Relaxed structures from a DFT study of Pt(CH3)(CO)2 adsorbed on Si-terminated PtSi(011) (axes b < a < c)

They can include metastable forms and reference structures, such as a clean host or a free molecule. Learned potentials proposed many of the starting structures, and made any amorphous part.

A slab (C3H3O2Pt49Si48), relaxed in rev-vdW-DF2 with the first 48 atoms held:
105
Lattice="13.2958 0 0 -5.9615 11.8844 0 0 0 27.5" pbc="T T F"
Si 6.135 1.099 6
Si 12.101 1.52 6
Si 1.321 4.07 6
Si 7.286 4.491 6
Si -3.494 7.041 6
Si 2.472 7.462 6
Si 4.988 10.012 6
Si -2.342 10.433 6
Pt 3.877 0.831 6.859
Pt 8.06 2.352 6.859
Pt -0.938 3.802 6.859
Pt 3.245 5.323 6.859
Pt 7.544 6.773 6.859
Pt -1.569 8.294 6.859
Pt 2.729 9.744 6.859
Pt 6.912 11.265 6.859
Pt 10.164 0.376 7.21
Pt 1.167 1.826 7.21
Pt 5.35 3.347 7.21
Pt 9.648 4.797 7.21
Pt 0.535 6.318 7.21
Pt 4.834 7.768 7.21
Pt -4.279 9.289 7.21
Pt 0.019 10.739 7.21
Si 7.906 0.108 8.069
Si 10.422 2.658 8.069
Si 3.091 3.079 8.069
Si 5.607 5.629 8.069
Si -1.723 6.051 8.069
Si 0.793 8.601 8.069
Si 6.758 9.022 8.069
Si -4.021 11.572 8.069
Si 4.608 0.151 9.099
Si 7.124 2.701 9.099
Si -0.206 3.122 9.099
Si 2.31 5.672 9.099
Si 8.275 6.093 9.099
Si -2.505 8.643 9.099
Si 3.461 9.065 9.099
Si 5.977 11.615 9.099
Pt 0.567 0.984 9.958
Pt 4.866 2.433 9.958
Pt 9.049 3.955 9.958
Pt 0.051 5.405 9.958
Pt 4.234 6.926 9.958
Pt 8.533 8.376 9.958
Pt -0.58 9.897 9.958
Pt 3.719 11.347 9.958
Pt 6.95 0.471 10.261
Pt 11.178 1.97 10.264
Pt 2.134 3.435 10.262
Pt 6.365 4.95 10.256
Pt -2.677 6.414 10.267
Pt 1.545 7.912 10.261
Pt 5.802 9.381 10.28
Pt -3.269 10.879 10.262
Si 2.844 1.291 11.125
Si 8.949 1.633 11.116
Si -1.969 4.271 11.121
Si 4.11 4.635 11.089
Si 6.519 7.246 11.131
Si -0.688 7.584 11.117
Si 1.698 10.214 11.117
Si 7.797 10.549 11.126
Si -0.423 1.203 12.295
Si 5.55 1.63 12.291
Si 8.078 4.191 12.275
Si 0.708 4.602 12.28
Si 3.228 7.16 12.287
Si 9.206 7.593 12.293
Si -1.578 10.149 12.289
Si 4.401 10.532 12.296
Pt 5.745 3.959 12.937
Pt 10.551 0.969 13.039
Pt 0.891 6.922 13.025
Pt -3.89 9.902 13.043
Pt 1.537 2.401 13.097
Pt 10.036 5.4 13.055
Pt 5.201 8.322 13.113
Pt 0.407 11.338 13.056
Pt 3.591 0.449 13.226
Pt 7.855 1.891 13.196
Pt -1.229 3.389 13.197
Pt 2.977 4.875 13.188
Pt 7.272 6.376 13.214
Pt -1.792 7.846 13.203
Pt 2.436 9.336 13.195
Pt 6.688 10.781 13.209
Si 3.842 2.792 14.11
Si 5.001 6.022 14.116
Si 0.145 9.089 14.149
Si 1.294 0.155 14.156
Si 9.791 3.131 14.163
Si -0.998 5.686 14.169
Si 7.512 8.659 14.197
Si 2.686 11.623 14.166
C 4.478 3.373 15.911
Pt 3.688 5.303 15.988
C 2.674 6.912 16.364
O 5.104 2.743 16.708
O 2.173 7.857 16.781
H 5.373 4.857 17.99
C 4.403 5.363 17.97
H 4.478 6.394 18.331
H 3.678 4.801 18.578

A slab (C3H3O2Pt49Si48), relaxed in rev-vdW-DF2 with the first 48 atoms held:
105
Lattice="13.2958 0 0 -5.9615 11.8844 0 0 0 27.5" pbc="T T F"
Si 6.135 1.099 6
Si 12.101 1.52 6
Si 1.321 4.07 6
Si 7.286 4.491 6
Si -3.494 7.041 6
Si 2.472 7.462 6
Si 4.988 10.012 6
Si -2.342 10.433 6
Pt 3.877 0.831 6.859
Pt 8.06 2.352 6.859
Pt -0.938 3.802 6.859
Pt 3.245 5.323 6.859
Pt 7.544 6.773 6.859
Pt -1.569 8.294 6.859
Pt 2.729 9.744 6.859
Pt 6.912 11.265 6.859
Pt 10.164 0.376 7.21
Pt 1.167 1.826 7.21
Pt 5.35 3.347 7.21
Pt 9.648 4.797 7.21
Pt 0.535 6.318 7.21
Pt 4.834 7.768 7.21
Pt -4.279 9.289 7.21
Pt 0.019 10.739 7.21
Si 7.906 0.108 8.069
Si 10.422 2.658 8.069
Si 3.091 3.079 8.069
Si 5.607 5.629 8.069
Si -1.723 6.051 8.069
Si 0.793 8.601 8.069
Si 6.758 9.022 8.069
Si -4.021 11.572 8.069
Si 4.608 0.151 9.099
Si 7.124 2.701 9.099
Si -0.206 3.122 9.099
Si 2.31 5.672 9.099
Si 8.275 6.093 9.099
Si -2.505 8.643 9.099
Si 3.461 9.065 9.099
Si 5.977 11.615 9.099
Pt 0.567 0.984 9.958
Pt 4.866 2.433 9.958
Pt 9.049 3.955 9.958
Pt 0.051 5.405 9.958
Pt 4.234 6.926 9.958
Pt 8.533 8.376 9.958
Pt -0.58 9.897 9.958
Pt 3.719 11.347 9.958
Pt 2.131 3.424 10.244
Pt 6.367 4.947 10.249
Pt 6.953 0.471 10.264
Pt 11.177 1.971 10.267
Pt -2.676 6.416 10.265
Pt 1.545 7.917 10.268
Pt 5.799 9.383 10.285
Pt -3.268 10.881 10.268
Si 2.854 1.286 11.135
Si 8.945 1.637 11.12
Si -1.97 4.272 11.121
Si 4.115 4.619 11.058
Si 6.52 7.247 11.12
Si -0.689 7.587 11.119
Si 1.694 10.218 11.131
Si 7.795 10.555 11.13
Si -0.435 1.21 12.294
Si 5.533 1.635 12.296
Si 8.071 4.201 12.282
Si 0.705 4.617 12.281
Si 3.223 7.191 12.28
Si 9.205 7.607 12.288
Si -1.579 10.159 12.298
Si 4.391 10.547 12.299
Pt 10.537 0.983 13.044
Pt 1.548 2.42 13.043
Pt 5.735 3.956 12.957
Pt 0.898 6.929 13.045
Pt 3.009 4.892 13.133
Pt 10.032 5.415 13.05
Pt 5.191 8.349 13.12
Pt -3.89 9.919 13.053
Pt 0.395 11.352 13.067
Pt 7.84 1.911 13.201
Pt -1.232 3.394 13.201
Pt 7.255 6.384 13.202
Pt -1.792 7.857 13.2
Pt 2.425 9.349 13.215
Pt 6.683 10.796 13.215
Pt 3.587 0.464 13.275
Si 3.82 2.781 14.136
Si 4.969 6.056 14.097
Si 1.282 0.173 14.17
Si 9.787 3.15 14.166
Si -1.006 5.696 14.155
Si 7.507 8.662 14.178
Si 0.146 9.086 14.181
Si 2.676 11.643 14.17
Pt 4.097 4.506 15.957
C 2.223 4.385 16.395
C 5.839 3.941 16.514
O 1.116 4.359 16.706
H 3.457 7.051 16.792
O 6.888 3.645 16.879
H 5.2 6.764 17.121
C 4.195 6.334 17.165
H 3.957 6.024 18.188

A slab (C3H3O2Pt49Si48), relaxed in rev-vdW-DF2 with the first 48 atoms held:
105
Lattice="13.2958 0 0 -5.9615 11.8844 0 0 0 27.5" pbc="T T F"
Si 6.135 1.099 6
Si 12.101 1.52 6
Si 1.321 4.07 6
Si 7.286 4.491 6
Si -3.494 7.041 6
Si 2.472 7.462 6
Si 4.988 10.012 6
Si -2.342 10.433 6
Pt 3.877 0.831 6.859
Pt 8.06 2.352 6.859
Pt -0.938 3.802 6.859
Pt 3.245 5.323 6.859
Pt 7.544 6.773 6.859
Pt -1.569 8.294 6.859
Pt 2.729 9.744 6.859
Pt 6.912 11.265 6.859
Pt 10.164 0.376 7.21
Pt 1.167 1.826 7.21
Pt 5.35 3.347 7.21
Pt 9.648 4.797 7.21
Pt 0.535 6.318 7.21
Pt 4.834 7.768 7.21
Pt -4.279 9.289 7.21
Pt 0.019 10.739 7.21
Si 7.906 0.108 8.069
Si 10.422 2.658 8.069
Si 3.091 3.079 8.069
Si 5.607 5.629 8.069
Si -1.723 6.051 8.069
Si 0.793 8.601 8.069
Si 6.758 9.022 8.069
Si -4.021 11.572 8.069
Si 4.608 0.151 9.099
Si 7.124 2.701 9.099
Si -0.206 3.122 9.099
Si 2.31 5.672 9.099
Si 8.275 6.093 9.099
Si -2.505 8.643 9.099
Si 3.461 9.065 9.099
Si 5.977 11.615 9.099
Pt 0.567 0.984 9.958
Pt 4.866 2.433 9.958
Pt 9.049 3.955 9.958
Pt 0.051 5.405 9.958
Pt 4.234 6.926 9.958
Pt 8.533 8.376 9.958
Pt -0.58 9.897 9.958
Pt 3.719 11.347 9.958
Pt 6.95 0.482 10.248
Pt 1.532 7.899 10.25
Pt 11.174 1.964 10.29
Pt 2.138 3.445 10.268
Pt 6.361 4.941 10.264
Pt -2.677 6.414 10.268
Pt 5.811 9.387 10.262
Pt -3.268 10.883 10.266
Si 2.842 1.301 11.12
Si 8.941 1.649 11.119
Si -1.969 4.273 11.132
Si 4.13 4.609 11.121
Si 6.52 7.242 11.115
Si -0.701 7.583 11.137
Si 1.708 10.209 11.06
Si 7.799 10.553 11.128
Si -0.449 1.226 12.297
Si 5.535 1.658 12.282
Si 8.065 4.21 12.289
Si 0.707 4.606 12.296
Si 3.244 7.149 12.279
Si 9.219 7.599 12.298
Si -1.588 10.135 12.29
Si 4.401 10.564 12.286
Pt 1.546 2.425 13.044
Pt 5.734 3.958 13.045
Pt 0.907 6.916 13.044
Pt 5.22 8.366 13.03
Pt 0.402 11.347 12.977
Pt 10.521 0.953 13.124
Pt 10.04 5.427 13.06
Pt 2.449 9.329 13.125
Pt -3.899 9.901 13.062
Pt 3.589 0.434 13.199
Pt 7.847 1.918 13.207
Pt -1.253 3.385 13.214
Pt 3.019 4.869 13.203
Pt 7.252 6.375 13.198
Pt 6.695 10.818 13.213
Pt -1.765 7.867 13.264
Si 0.214 9.115 14.112
Si 2.629 11.633 14.147
Si 1.304 0.182 14.165
Si 3.822 2.726 14.169
Si 9.765 3.166 14.174
Si -0.994 5.681 14.184
Si 4.971 6.106 14.156
Si 7.482 8.66 14.171
Pt 1.728 10.205 15.993
C 3.34 9.242 16.374
C 0.54 11.623 16.495
O 4.267 8.646 16.7
O 5.779 0.561 16.841
H 0.909 7.779 16.996
C 0.697 8.804 17.32
H -0.381 8.993 17.294
H 1.091 8.981 18.326

A slab (C3H3O2Pt49Si48), relaxed in rev-vdW-DF2 with the first 48 atoms held:
105
Lattice="13.2958 0 0 -5.9615 11.8844 0 0 0 27.5" pbc="T T F"
Si 6.135 1.099 6
Si 12.101 1.52 6
Si 1.321 4.07 6
Si 7.286 4.491 6
Si -3.494 7.041 6
Si 2.472 7.462 6
Si 4.988 10.012 6
Si -2.342 10.433 6
Pt 3.877 0.831 6.859
Pt 8.06 2.352 6.859
Pt -0.938 3.802 6.859
Pt 3.245 5.323 6.859
Pt 7.544 6.773 6.859
Pt -1.569 8.294 6.859
Pt 2.729 9.744 6.859
Pt 6.912 11.265 6.859
Pt 10.164 0.376 7.21
Pt 1.167 1.826 7.21
Pt 5.35 3.347 7.21
Pt 9.648 4.797 7.21
Pt 0.535 6.318 7.21
Pt 4.834 7.768 7.21
Pt -4.279 9.289 7.21
Pt 0.019 10.739 7.21
Si 7.906 0.108 8.069
Si 10.422 2.658 8.069
Si 3.091 3.079 8.069
Si 5.607 5.629 8.069
Si -1.723 6.051 8.069
Si 0.793 8.601 8.069
Si 6.758 9.022 8.069
Si -4.021 11.572 8.069
Si 4.608 0.151 9.099
Si 7.124 2.701 9.099
Si -0.206 3.122 9.099
Si 2.31 5.672 9.099
Si 8.275 6.093 9.099
Si -2.505 8.643 9.099
Si 3.461 9.065 9.099
Si 5.977 11.615 9.099
Pt 0.567 0.984 9.958
Pt 4.866 2.433 9.958
Pt 9.049 3.955 9.958
Pt 0.051 5.405 9.958
Pt 4.234 6.926 9.958
Pt 8.533 8.376 9.958
Pt -0.58 9.897 9.958
Pt 3.719 11.347 9.958
Pt 6.95 0.471 10.263
Pt 11.182 1.965 10.255
Pt 2.136 3.443 10.263
Pt 6.358 4.942 10.256
Pt -2.677 6.417 10.271
Pt 1.545 7.913 10.265
Pt 5.803 9.389 10.264
Pt -3.269 10.883 10.266
Si 2.843 1.302 11.118
Si 8.939 1.641 11.107
Si -1.961 4.271 11.113
Si 4.125 4.613 11.114
Si 6.51 7.245 11.115
Si -0.684 7.582 11.126
Si 1.698 10.213 11.125
Si 7.794 10.556 11.116
Si -0.454 1.236 12.28
Si 5.523 1.643 12.285
Si 8.043 4.196 12.294
Si 0.713 4.63 12.289
Si 3.228 7.175 12.289
Si 9.201 7.587 12.287
Si -1.588 10.136 12.291
Si 4.37 10.564 12.292
Pt 10.516 0.991 13.039
Pt 1.528 2.433 13.039
Pt 5.716 3.951 13.034
Pt 10.021 5.387 13.049
Pt 5.209 8.38 13.046
Pt -3.917 9.901 13.043
Pt 0.388 11.345 13.04
Pt 0.909 6.935 13.056
Pt 3.565 0.428 13.198
Pt 7.836 1.906 13.194
Pt -1.236 3.413 13.209
Pt 3.016 4.872 13.193
Pt 7.24 6.376 13.192
Pt -1.799 7.841 13.204
Pt 2.424 9.347 13.21
Pt 6.676 10.83 13.19
Si 1.285 0.178 14.162
Si 3.802 2.719 14.158
Si 9.794 3.15 14.176
Si -0.998 5.689 14.161
Si 4.95 6.118 14.152
Si 7.476 8.678 14.155
Si 0.143 9.09 14.172
Si 2.664 11.642 14.161
H 8.264 5.25 15.575
H 6.934 4.133 15.993
C 7.906 4.531 16.325
Pt 9.257 2.911 16.505
C 10.682 1.604 16.598
O 11.59 0.918 16.733
H 7.77 5.056 17.28
C 8.531 2.757 18.309
O 8.024 2.706 19.333

A slab (C3H3O2Pt49Si48), relaxed in rev-vdW-DF2 with the first 48 atoms held:
105
Lattice="13.2958 0 0 -5.9615 11.8844 0 0 0 27.5" pbc="T T F"
Si 6.135 1.099 6
Si 12.101 1.52 6
Si 1.321 4.07 6
Si 7.286 4.491 6
Si -3.494 7.041 6
Si 2.472 7.462 6
Si 4.988 10.012 6
Si -2.342 10.433 6
Pt 3.877 0.831 6.859
Pt 8.06 2.352 6.859
Pt -0.938 3.802 6.859
Pt 3.245 5.323 6.859
Pt 7.544 6.773 6.859
Pt -1.569 8.294 6.859
Pt 2.729 9.744 6.859
Pt 6.912 11.265 6.859
Pt 10.164 0.376 7.21
Pt 1.167 1.826 7.21
Pt 5.35 3.347 7.21
Pt 9.648 4.797 7.21
Pt 0.535 6.318 7.21
Pt 4.834 7.768 7.21
Pt -4.279 9.289 7.21
Pt 0.019 10.739 7.21
Si 7.906 0.108 8.069
Si 10.422 2.658 8.069
Si 3.091 3.079 8.069
Si 5.607 5.629 8.069
Si -1.723 6.051 8.069
Si 0.793 8.601 8.069
Si 6.758 9.022 8.069
Si -4.021 11.572 8.069
Si 4.608 0.151 9.099
Si 7.124 2.701 9.099
Si -0.206 3.122 9.099
Si 2.31 5.672 9.099
Si 8.275 6.093 9.099
Si -2.505 8.643 9.099
Si 3.461 9.065 9.099
Si 5.977 11.615 9.099
Pt 0.567 0.984 9.958
Pt 4.866 2.433 9.958
Pt 9.049 3.955 9.958
Pt 0.051 5.405 9.958
Pt 4.234 6.926 9.958
Pt 8.533 8.376 9.958
Pt -0.58 9.897 9.958
Pt 3.719 11.347 9.958
Pt -2.681 6.396 10.25
Pt 1.556 7.914 10.247
Pt 6.947 0.469 10.29
Pt 11.174 1.969 10.268
Pt 2.138 3.443 10.266
Pt 6.361 4.941 10.268
Pt 5.804 9.387 10.264
Pt -3.27 10.889 10.261
Si 2.843 1.304 11.128
Si 8.943 1.641 11.132
Si -1.963 4.259 11.136
Si 4.129 4.61 11.12
Si 6.508 7.244 11.121
Si -0.696 7.59 11.059
Si 1.706 10.216 11.12
Si 7.79 10.561 11.115
Si -0.436 1.249 12.298
Si 5.537 1.633 12.297
Si 8.039 4.181 12.296
Si 0.716 4.61 12.29
Si 3.241 7.176 12.281
Si 9.174 7.59 12.278
Si -1.586 10.155 12.286
Si 4.387 10.582 12.289
Pt 5.715 3.954 13.044
Pt 10.015 5.397 13.042
Pt 0.906 6.933 12.976
Pt 5.207 8.385 13.045
Pt -3.919 9.902 13.028
Pt 10.551 1.008 13.06
Pt 1.542 2.44 13.062
Pt -1.817 7.857 13.123
Pt 0.375 11.316 13.125
Pt 3.574 0.435 13.213
Pt 7.828 1.883 13.214
Pt 3.019 4.888 13.199
Pt 7.238 6.367 13.203
Pt 2.437 9.359 13.208
Pt 6.687 10.826 13.198
Pt -1.233 3.436 13.265
Si -1.006 5.766 14.111
Si 0.164 9.049 14.15
Si 1.292 0.172 14.171
Si 3.818 2.732 14.165
Si 9.763 3.144 14.184
Si 4.964 6.124 14.169
Si 7.469 8.667 14.156
Si 2.692 11.633 14.174
Pt -0.737 7.613 15.99
C -2.296 8.662 16.366
C 1.047 7.147 16.51
O -3.23 9.25 16.69
O 2.097 6.845 16.865
H -2.596 5.829 16.95
H -0.952 5.186 17.285
C -1.587 6.077 17.298
H -1.62 6.507 18.305
